Relaxed structures from a DFT study of an adatom of Y on free-standing monolayer 2H-MoTe2

They can include metastable forms and reference structures, such as a clean host or a free molecule. Learned potentials proposed many of the starting structures, and made any amorphous part.

A slab (Mo36Te72Y, charge +2, net moment 1 μB), relaxed in rev-vdW-DF2:
109
Lattice="21.2289 0 0 -10.6145 18.3848 0 0 0 20" pbc="T T F"
Te 3.549 2.043 7.218
Te 7.076 2.048 7.206
Te 10.615 2.047 7.191
Te 14.154 2.048 7.209
Te 17.687 2.042 7.233
Te -1.779 5.097 7.216
Te 1.779 5.097 7.215
Te 5.314 5.1 7.204
Te 8.849 5.106 7.188
Te 12.382 5.106 7.19
Te 15.916 5.101 7.208
Te -3.544 8.166 7.193
Te -0.001 8.155 7.204
Te 3.544 8.167 7.188
Te 7.082 8.166 7.188
Te 10.615 8.166 7.186
Te 14.148 8.167 7.191
Te -5.313 11.233 7.191
Te -1.773 11.233 7.191
Te 1.771 11.233 7.189
Te 5.312 11.232 7.186
Te 8.853 11.231 7.203
Te 12.378 11.231 7.204
Te -7.089 14.299 7.219
Te -3.552 14.307 7.205
Te -0.001 14.303 7.191
Te 3.55 14.306 7.204
Te 7.088 14.296 7.216
Te 10.617 14.285 7.208
Te -5.315 17.374 7.219
Te -1.772 17.368 7.195
Te 1.77 17.369 7.195
Te 5.312 17.375 7.217
Te 0.002 2.037 7.289
Te -8.86 17.37 7.29
Te 8.854 17.365 7.289
Mo 7.083 0.006 9.019
Mo 10.613 0.006 9.006
Mo 14.146 0.004 9.021
Mo 5.311 3.064 9.033
Mo 8.851 3.07 9.008
Mo 12.378 3.069 9.01
Mo 15.915 3.066 9.037
Mo -0.002 6.108 9.025
Mo 3.55 6.136 9.015
Mo 7.086 6.128 9.006
Mo 10.614 6.128 9.003
Mo 14.145 6.129 9.009
Mo 17.682 6.133 9.02
Mo -1.775 9.188 9.005
Mo 1.776 9.187 9.002
Mo 5.312 9.189 9
Mo 8.851 9.182 9.004
Mo 12.378 9.183 9.006
Mo 15.916 9.19 9.004
Mo 7.075 12.24 9.013
Mo 14.151 12.243 9.016
Mo -3.545 12.253 9.005
Mo 0 12.256 8.999
Mo 3.545 12.251 9.002
Mo 10.615 12.255 9.03
Mo -5.321 15.33 9.028
Mo -1.77 15.326 9.006
Mo 1.769 15.325 9.006
Mo 5.321 15.333 9.025
Mo -0.003 0.002 9.12
Mo 3.56 0.033 9.059
Mo 17.659 0.015 9.064
Mo 1.819 3.073 9.055
Mo 19.425 3.085 9.063
Mo 8.873 15.273 9.05
Mo 12.354 15.279 9.053
Te 7.1 2.049 10.831
Te 10.613 2.045 10.821
Te 14.128 2.048 10.833
Te 0.009 2.147 10.837
Te 1.796 5.15 10.841
Te 5.326 5.123 10.827
Te 8.852 5.111 10.82
Te 12.376 5.111 10.821
Te 15.903 5.124 10.833
Te -3.546 8.185 10.822
Te 0.002 8.178 10.815
Te 3.547 8.184 10.82
Te 7.08 8.169 10.815
Te 10.614 8.162 10.82
Te 14.148 8.17 10.819
Te -5.302 11.224 10.822
Te -1.768 11.235 10.813
Te 1.768 11.235 10.811
Te 5.301 11.221 10.82
Te 8.84 11.21 10.825
Te 12.388 11.211 10.828
Te -7.061 14.262 10.839
Te -3.533 14.294 10.819
Te 0 14.296 10.814
Te 3.532 14.292 10.816
Te 7.057 14.256 10.836
Te 8.769 17.302 10.847
Te -5.267 17.363 10.847
Te -1.757 17.362 10.823
Te 1.754 17.361 10.823
Te 3.576 2.06 10.877
Te 17.656 2.06 10.872
Te -1.791 5.154 10.852
Te 10.616 14.256 10.879
Te -8.781 17.319 10.862
Te 5.259 17.357 10.854
Y -0.004 0.012 12.814

A slab (Mo36Te72Y, charge +1, net moment 2 μB), relaxed in rev-vdW-DF2:
109
Lattice="21.2289 0 0 -10.6145 18.3848 0 0 0 20" pbc="T T F"
Te -0.001 2.028 7.246
Te 3.545 2.038 7.181
Te 7.074 2.045 7.176
Te 10.614 2.044 7.165
Te 14.153 2.045 7.175
Te 17.681 2.038 7.176
Te -1.775 5.105 7.169
Te 1.775 5.105 7.169
Te 5.309 5.098 7.173
Te 8.846 5.104 7.158
Te 12.381 5.104 7.157
Te 15.919 5.098 7.172
Te -3.541 8.17 7.156
Te 0 8.162 7.168
Te 3.54 8.17 7.158
Te 7.078 8.166 7.157
Te 10.614 8.165 7.153
Te 14.151 8.166 7.156
Te -5.308 11.234 7.157
Te -1.77 11.238 7.159
Te 1.771 11.238 7.16
Te 5.308 11.234 7.158
Te 8.847 11.232 7.165
Te 12.38 11.232 7.165
Te -7.084 14.301 7.179
Te -3.547 14.308 7.173
Te 0 14.304 7.165
Te 3.547 14.308 7.174
Te 7.084 14.302 7.181
Te 10.613 14.289 7.167
Te -8.856 17.373 7.244
Te -5.314 17.374 7.19
Te -1.771 17.367 7.167
Te 1.771 17.367 7.167
Te 5.314 17.374 7.191
Te 8.856 17.374 7.244
Mo 3.559 0.028 9.027
Mo 7.085 0.004 8.989
Mo 10.615 0.002 8.978
Mo 14.142 0.005 8.989
Mo 17.673 0.034 9.026
Mo 1.817 3.082 9.003
Mo 5.306 3.059 8.996
Mo 8.848 3.069 8.978
Mo 12.38 3.069 8.977
Mo 15.923 3.058 8.995
Mo 19.406 3.078 9
Mo -3.544 6.136 8.976
Mo 0.001 6.117 8.983
Mo 3.543 6.135 8.978
Mo 7.083 6.128 8.973
Mo 10.614 6.126 8.969
Mo 14.145 6.127 8.971
Mo -1.775 9.193 8.969
Mo 1.774 9.194 8.97
Mo 5.31 9.191 8.969
Mo 8.848 9.184 8.969
Mo 12.38 9.184 8.968
Mo 15.919 9.19 8.967
Mo 7.074 12.246 8.977
Mo 14.155 12.245 8.975
Mo -3.543 12.255 8.972
Mo 0 12.258 8.971
Mo 3.542 12.255 8.973
Mo 10.614 12.252 8.985
Mo -5.317 15.327 8.993
Mo -1.769 15.325 8.978
Mo 1.769 15.325 8.979
Mo 5.317 15.326 8.994
Mo 8.867 15.282 9.002
Mo 12.363 15.279 9
Mo 10.614 18.378 9.078
Te 7.091 2.049 10.799
Te 10.615 2.046 10.788
Te 14.138 2.05 10.798
Te -0.003 2.136 10.809
Te 3.554 2.063 10.841
Te 17.673 2.064 10.842
Te -1.788 5.14 10.8
Te 1.786 5.142 10.804
Te 5.317 5.119 10.79
Te 8.85 5.111 10.786
Te 12.379 5.112 10.786
Te 15.911 5.119 10.788
Te -3.544 8.18 10.783
Te -0.001 8.177 10.779
Te 3.543 8.181 10.784
Te 7.079 8.169 10.781
Te 10.615 8.165 10.782
Te 14.15 8.169 10.78
Te -5.304 11.225 10.784
Te -1.769 11.236 10.781
Te 1.768 11.236 10.782
Te 5.304 11.226 10.785
Te 8.842 11.216 10.785
Te 12.387 11.216 10.784
Te -7.066 14.267 10.799
Te -3.534 14.294 10.788
Te 0 14.296 10.786
Te 3.534 14.294 10.79
Te 7.067 14.268 10.8
Te 10.614 14.258 10.829
Te -8.781 17.317 10.821
Te 8.784 17.322 10.826
Te -5.27 17.361 10.812
Te -1.758 17.362 10.794
Te 1.759 17.362 10.794
Te 5.272 17.364 10.81
Y 0.006 0.084 12.847

A slab (Mo36Te72Y, net moment 3 μB), relaxed in rev-vdW-DF2:
109
Lattice="21.2289 0 0 -10.6145 18.3848 0 0 0 20" pbc="T T F"
Te 3.542 2.044 7.141
Te 10.614 2.043 7.146
Te 17.686 2.045 7.14
Te 8.845 5.107 7.144
Te 12.381 5.108 7.143
Te -3.539 8.171 7.146
Te 3.537 8.169 7.147
Te 7.076 8.17 7.146
Te 10.613 8.171 7.143
Te 14.15 8.172 7.146
Te -5.307 11.236 7.146
Te -1.769 11.234 7.149
Te 1.768 11.234 7.148
Te 5.305 11.235 7.147
Te 0 14.298 7.148
Te 10.614 14.294 7.14
Te -1.768 17.362 7.146
Te 1.769 17.363 7.146
Te -0.001 2.028 7.215
Te 7.071 2.044 7.155
Te 14.157 2.045 7.156
Te -1.774 5.102 7.158
Te 1.769 5.102 7.158
Te 5.306 5.1 7.155
Te 15.92 5.102 7.155
Te -0.001 8.162 7.156
Te 8.848 11.239 7.155
Te 12.378 11.24 7.155
Te -7.079 14.3 7.159
Te -3.543 14.302 7.156
Te 3.544 14.303 7.157
Te 7.079 14.299 7.158
Te -8.856 17.369 7.214
Te -5.308 17.367 7.158
Te 5.308 17.366 7.158
Te 8.856 17.369 7.216
Mo 3.566 0.04 8.978
Mo 7.086 0 8.961
Mo 10.615 0.001 8.956
Mo 14.144 0 8.962
Mo 17.662 0.041 8.977
Mo 1.818 3.067 8.977
Mo 5.295 3.056 8.969
Mo 8.848 3.068 8.957
Mo 12.38 3.07 8.957
Mo 15.933 3.058 8.97
Mo 19.409 3.066 8.978
Mo -3.544 6.135 8.961
Mo -0.002 6.12 8.97
Mo 3.541 6.133 8.962
Mo 7.08 6.128 8.956
Mo 10.613 6.129 8.954
Mo 14.145 6.13 8.956
Mo -5.309 9.192 8.956
Mo -1.772 9.192 8.959
Mo 1.77 9.192 8.96
Mo 5.307 9.191 8.956
Mo 8.846 9.188 8.956
Mo 12.379 9.189 8.956
Mo -7.072 12.25 8.961
Mo 7.071 12.249 8.962
Mo -3.538 12.253 8.959
Mo 0 12.256 8.959
Mo 3.537 12.253 8.96
Mo 10.614 12.27 8.969
Mo -5.31 15.324 8.971
Mo -1.766 15.321 8.96
Mo 1.766 15.322 8.96
Mo 5.312 15.324 8.971
Mo 8.867 15.275 8.978
Mo 12.361 15.276 8.977
Mo -10.613 18.382 9.046
Te 3.549 2.049 10.819
Te 7.083 2.045 10.77
Te 10.614 2.045 10.766
Te 14.145 2.046 10.769
Te 17.678 2.049 10.82
Te -0.001 2.11 10.804
Te -1.787 5.126 10.78
Te 1.783 5.125 10.781
Te 5.312 5.11 10.769
Te 8.848 5.109 10.767
Te 12.379 5.11 10.768
Te 15.913 5.112 10.77
Te -3.543 8.176 10.77
Te -0.001 8.173 10.77
Te 3.541 8.175 10.77
Te 7.077 8.169 10.766
Te 10.613 8.168 10.768
Te 14.149 8.172 10.766
Te -5.304 11.23 10.77
Te -1.768 11.235 10.77
Te 1.767 11.235 10.77
Te 5.303 11.228 10.77
Te 8.843 11.228 10.77
Te 12.384 11.229 10.77
Te -7.066 14.277 10.779
Te -3.533 14.296 10.77
Te 0 14.296 10.771
Te 3.534 14.297 10.77
Te 7.066 14.275 10.78
Te 10.614 14.285 10.82
Te -8.785 17.328 10.806
Te 8.785 17.328 10.804
Te -5.281 17.367 10.78
Te -1.762 17.363 10.77
Te 1.763 17.364 10.771
Te 5.282 17.367 10.781
Y -0.001 0.001 12.86

A slab (Mo36Te72Y, charge -1, net moment 4 μB), relaxed in rev-vdW-DF2:
109
Lattice="21.2289 0 0 -10.6145 18.3848 0 0 0 20" pbc="T T F"
Te 7.079 2.042 7.18
Te 10.619 2.041 7.174
Te 14.16 2.042 7.181
Te 17.69 2.029 7.173
Te 3.555 2.052 7.153
Te -1.768 5.09 7.188
Te 1.774 5.116 7.164
Te 5.309 5.107 7.179
Te 8.848 5.107 7.164
Te 12.387 5.108 7.172
Te 15.928 5.094 7.188
Te -3.538 8.167 7.176
Te -0.002 8.16 7.189
Te 3.537 8.174 7.169
Te 7.078 8.174 7.173
Te 10.619 8.172 7.171
Te 14.155 8.171 7.174
Te -5.309 11.237 7.175
Te -1.773 11.232 7.173
Te 1.765 11.235 7.175
Te 5.301 11.235 7.166
Te 8.85 11.24 7.179
Te 12.377 11.247 7.189
Te -7.087 14.31 7.186
Te -3.548 14.302 7.191
Te -0.001 14.294 7.174
Te 3.539 14.298 7.179
Te 7.077 14.295 7.194
Te 10.605 14.303 7.168
Te 8.817 17.348 7.198
Te -5.296 17.364 7.165
Te -1.766 17.359 7.17
Te 1.767 17.356 7.168
Te 5.302 17.363 7.19
Te 0.02 2.01 7.281
Te -8.867 17.398 7.289
Mo 17.673 0.013 9.008
Mo 3.636 0.064 9
Mo 15.936 3.045 8.998
Mo 1.87 3.115 8.999
Mo 5.306 3.062 8.987
Mo 8.854 3.072 8.978
Mo 12.386 3.069 8.981
Mo 19.401 3.06 9.008
Mo -3.538 6.132 8.99
Mo 0.01 6.111 8.996
Mo 3.534 6.141 8.983
Mo 7.088 6.13 8.977
Mo 10.613 6.127 8.979
Mo 14.152 6.128 8.984
Mo -5.308 9.192 8.984
Mo -1.775 9.197 8.987
Mo 1.773 9.196 8.984
Mo 5.304 9.199 8.978
Mo 8.853 9.191 8.98
Mo 12.385 9.19 8.983
Mo -3.537 12.248 8.987
Mo 7.064 12.235 8.985
Mo -7.07 12.257 8.99
Mo -0.007 12.252 8.985
Mo 3.537 12.252 8.984
Mo 10.604 12.279 8.997
Mo -5.317 15.339 8.997
Mo -1.762 15.32 8.985
Mo 1.766 15.318 8.984
Mo 5.299 15.317 8.996
Mo 8.859 15.3 9.009
Mo 12.35 15.264 9.007
Mo -3.528 18.374 8.984
Mo 0.004 18.377 8.98
Mo 3.516 18.382 8.986
Mo 10.489 18.323 9.08
Te 7.088 2.046 10.787
Te 10.616 2.042 10.785
Te 14.145 2.041 10.797
Te 17.684 2.032 10.849
Te 0.029 2.104 10.8
Te -1.779 5.116 10.807
Te 1.792 5.137 10.82
Te 5.316 5.114 10.786
Te 8.848 5.108 10.792
Te 12.382 5.109 10.79
Te 15.921 5.104 10.795
Te -3.541 8.174 10.797
Te 0.001 8.171 10.788
Te 3.543 8.178 10.792
Te 7.078 8.172 10.784
Te 10.616 8.168 10.791
Te 14.153 8.17 10.793
Te -5.305 11.231 10.798
Te -1.77 11.234 10.8
Te 1.765 11.235 10.794
Te 5.298 11.227 10.797
Te 8.841 11.228 10.797
Te 12.382 11.236 10.792
Te -7.073 14.287 10.808
Te -3.538 14.299 10.788
Te -0.001 14.293 10.795
Te 3.528 14.291 10.798
Te 7.059 14.266 10.798
Te -8.783 17.36 10.788
Te -5.269 17.368 10.823
Te -1.76 17.362 10.794
Te 1.758 17.357 10.797
Te 5.269 17.362 10.803
Te 3.565 2.059 10.851
Te 10.606 14.295 10.852
Te 8.719 17.289 10.914
Y 0.016 0.011 12.847
